Relaxed structures: P63/mmc Ti(10-10) on P42/mnm SnO2(101)

2 cells of Ti(10-10) on 1 of SnO2(101), with [0001] along [010]; the film is strained by +2.5% and −2.2% in the plane and +0.5% along its normal. The learned potential PET-MAD placed the film on the substrate, for up to three pairs of terminations. DFT then relaxed up to 6 Å on each side of the interface, with the rest of the substrate held and the rest of the film rigid, and the same atoms of each slab alone.

The strained slab of P63/mmc Ti(10-10) alone (Ti20), relaxed in r2SCAN+rVV10:
20
Lattice="4.7519 0 0 0 5.7317 0 0 0 24" pbc="T T F"
Ti 3.562 0.848 6.583
Ti 3.562 3.714 6.583
Ti 1.191 2.283 7.448
Ti 1.191 5.148 7.448
Ti 3.566 2.28 8.973
Ti 3.566 5.146 8.973
Ti 1.191 0.85 9.908
Ti 1.191 3.715 9.908
Ti 3.569 0.845 11.551
Ti 3.569 3.711 11.551
Ti 1.195 2.285 12.443
Ti 1.195 5.151 12.443
Ti 3.561 2.276 14.097
Ti 3.561 5.142 14.097
Ti 1.187 0.849 14.97
Ti 1.187 3.715 14.97
Ti 3.563 0.833 16.508
Ti 3.563 3.699 16.508
Ti 1.183 2.276 17.347
Ti 1.183 5.142 17.347
